Relaxed structures: Fm-3m NaCl(110) on P63mc InN(11-20)

3 cells of NaCl(110) on 2 of InN(11-20), with [001] along [0001]; the film is strained by +4.1% and +3.1% in the plane and −2.6% along its normal. The learned potential PET-MAD placed the film on the substrate, for up to three pairs of terminations. DFT then relaxed up to 6 Å on each side of the interface, with the rest of the substrate held and the rest of the film rigid, and the same atoms of each slab alone.

The interface (30 Cl, 52 In, 52 N and 30 Na atoms), relaxed in r2SCAN+rVV10:
164
Lattice="5.723 0 0 0 12.2644 0 0 0 56" pbc="T T F"
N 0.712 1.997 7.498
N 3.573 4.13 7.501
N 0.712 8.13 7.498
N 3.573 10.263 7.501
In 2.737 2.245 7.747
In 2.737 8.377 7.747
In 5.599 3.882 7.751
In 5.599 10.014 7.751
In 0.01 0.993 9.251
N 3.57 1.031 9.296
N 0.709 5.1 9.296
In 2.872 5.137 9.253
In 0.01 7.125 9.251
N 3.57 7.163 9.296
N 0.709 11.232 9.296
In 2.872 11.269 9.253
N 0.695 2.032 11.052
In 2.865 2.053 11.09
In 0.003 4.077 11.09
N 3.556 4.099 11.053
N 0.695 8.164 11.052
In 2.865 8.185 11.09
In 0.003 10.209 11.09
N 3.556 10.231 11.053
In 0.011 1.022 12.831
N 3.566 1.022 12.831
N 0.705 5.11 12.831
In 2.872 5.11 12.831
In 0.011 7.154 12.831
N 3.566 7.154 12.831
N 0.705 11.242 12.831
In 2.872 11.242 12.831
N 0.705 2.044 14.602
In 2.872 2.044 14.602
In 0.011 4.088 14.602
N 3.566 4.088 14.602
N 0.705 8.176 14.602
In 2.872 8.176 14.602
In 0.011 10.22 14.602
N 3.566 10.22 14.602
In 0.011 1.022 16.372
N 3.566 1.022 16.372
N 0.705 5.11 16.372
In 2.872 5.11 16.372
In 0.011 7.154 16.372
N 3.566 7.154 16.372
N 0.705 11.242 16.372
In 2.872 11.242 16.372
N 0.705 2.044 18.142
In 2.872 2.044 18.142
In 0.011 4.088 18.142
N 3.566 4.088 18.142
N 0.705 8.176 18.142
In 2.872 8.176 18.142
In 0.011 10.22 18.142
N 3.566 10.22 18.142
In 0.011 1.022 19.912
N 3.566 1.022 19.912
N 0.705 5.11 19.912
In 2.872 5.11 19.912
In 0.011 7.154 19.912
N 3.566 7.154 19.912
N 0.705 11.242 19.912
In 2.872 11.242 19.912
N 0.705 2.044 21.682
In 2.872 2.044 21.682
In 0.011 4.088 21.682
N 3.566 4.088 21.682
N 0.705 8.176 21.682
In 2.872 8.176 21.682
In 0.011 10.22 21.682
N 3.566 10.22 21.682
In 0.011 1.022 23.453
N 3.566 1.022 23.453
N 0.705 5.11 23.453
In 2.872 5.11 23.453
In 0.011 7.154 23.453
N 3.566 7.154 23.453
N 0.705 11.242 23.453
In 2.872 11.242 23.453
N 0.694 2.033 25.227
In 2.862 2.048 25.201
In 0.002 4.078 25.209
N 3.556 4.09 25.223
N 0.697 8.165 25.225
In 2.864 8.18 25.206
In 0.003 10.209 25.2
N 3.562 10.22 25.208
In 0.003 1.006 27.025
N 3.562 1.016 26.988
N 0.699 5.102 26.992
In 2.862 5.125 27.011
In 0.002 7.135 27.017
N 3.563 7.148 26.981
N 0.705 11.241 26.968
In 2.866 11.243 26.993
In 2.748 2.204 28.557
In 5.624 3.97 28.62
In 2.763 8.287 28.602
In 5.66 10.068 28.581
N 3.572 10.211 28.704
N 0.678 2.022 28.769
N 3.541 4.133 28.769
N 0.685 8.111 28.777
Na 3.266 11.168 30.714
Cl 0.513 11.036 30.902
Na 0.382 1.542 31.046
Na 3.214 4.646 31.008
Na 0.364 7.455 31.004
Cl 3.281 7.421 31.125
Cl 3.294 1.571 31.201
Cl 0.411 4.631 31.215
Na 3.147 8.534 33.622
Cl 0.298 8.564 33.557
Cl 0.295 0.808 33.695
Na 3.134 0.812 33.785
Na 0.285 10.793 35.282
Cl 3.148 10.793 35.294
Cl 3.141 6.716 35.534
Na 0.274 2.658 35.584
Cl 3.139 2.729 35.552
Na 0.278 6.79 35.556
Cl 0.278 0.627 37.399
Na 3.14 0.627 37.399
Cl 0.278 4.715 37.399
Na 3.14 4.715 37.399
Cl 0.278 8.804 37.399
Na 3.14 8.804 37.399
Na 0.278 2.671 39.311
Cl 3.14 2.671 39.311
Na 0.278 6.76 39.311
Cl 3.14 6.76 39.311
Na 0.278 10.848 39.311
Cl 3.14 10.848 39.311
Cl 0.278 0.627 41.223
Na 3.14 0.627 41.223
Cl 0.278 4.715 41.223
Na 3.14 4.715 41.223
Cl 0.278 8.804 41.223
Na 3.14 8.804 41.223
Na 0.278 2.671 43.135
Cl 3.14 2.671 43.135
Na 0.278 6.76 43.135
Cl 3.14 6.76 43.135
Na 0.278 10.848 43.135
Cl 3.14 10.848 43.135
Na 3.136 0.628 45.015
Na 3.136 4.716 45.015
Na 3.136 8.804 45.015
Cl 0.28 0.627 45.058
Cl 0.28 4.715 45.058
Cl 0.28 8.803 45.058
Na 0.286 2.674 47.039
Cl 3.142 2.673 46.952
Na 0.286 6.762 47.039
Cl 3.142 6.761 46.952
Cl 3.142 10.849 46.952
Na 0.286 10.85 47.039
Na 3.143 0.626 48.682
Na 3.143 4.715 48.682
Na 3.143 8.803 48.682
Cl 0.283 0.628 48.871
Cl 0.283 4.716 48.871
Cl 0.283 8.804 48.871

The strained slab of Fm-3m NaCl(110) alone (30 Cl and 30 Na atoms), relaxed in r2SCAN+rVV10:
60
Lattice="5.723 0 0 0 12.2644 0 0 0 33.6" pbc="T T F"
Cl 0.247 4.679 7.254
Na 3.115 4.679 7.417
Cl 3.11 2.639 9.139
Na 0.246 2.746 9.201
Na 0.247 6.612 9.208
Cl 3.106 6.705 9.152
Cl 0.249 0.676 11.012
Cl 0.248 8.692 11.008
Na 3.12 0.732 11.089
Cl 0.247 4.676 11.137
Na 3.11 4.675 11.075
Na 3.118 8.631 11.089
Na 0.252 10.816 12.818
Cl 3.111 10.819 12.838
Na 0.254 2.615 12.978
Cl 3.112 2.66 13.006
Na 0.253 6.742 12.982
Cl 3.111 6.709 13.005
Cl 0.255 0.598 14.874
Na 3.116 0.598 14.874
Cl 0.255 4.686 14.874
Na 3.116 4.686 14.874
Cl 0.255 8.774 14.874
Na 3.116 8.774 14.874
Na 0.255 2.642 16.786
Cl 3.116 2.642 16.786
Na 0.255 6.73 16.786
Cl 3.116 6.73 16.786
Na 0.255 10.818 16.786
Cl 3.116 10.818 16.786
Cl 0.255 0.598 18.698
Na 3.116 0.598 18.698
Cl 0.255 4.686 18.698
Na 3.116 4.686 18.698
Cl 0.255 8.774 18.698
Na 3.116 8.774 18.698
Na 0.255 2.642 20.61
Cl 3.116 2.642 20.61
Na 0.255 6.73 20.61
Cl 3.116 6.73 20.61
Na 0.255 10.818 20.61
Cl 3.116 10.818 20.61
Cl 0.256 0.597 22.533
Na 3.113 0.599 22.49
Cl 0.256 4.685 22.533
Na 3.113 4.687 22.49
Cl 0.256 8.773 22.533
Na 3.113 8.775 22.49
Cl 3.118 2.643 24.428
Cl 3.118 6.731 24.428
Cl 3.118 10.819 24.428
Na 0.263 2.644 24.515
Na 0.263 6.733 24.515
Na 0.263 10.821 24.515
Na 3.119 0.597 26.157
Na 3.119 4.685 26.157
Na 3.119 8.773 26.157
Cl 0.259 0.599 26.346
Cl 0.259 4.687 26.346
Cl 0.259 8.775 26.346
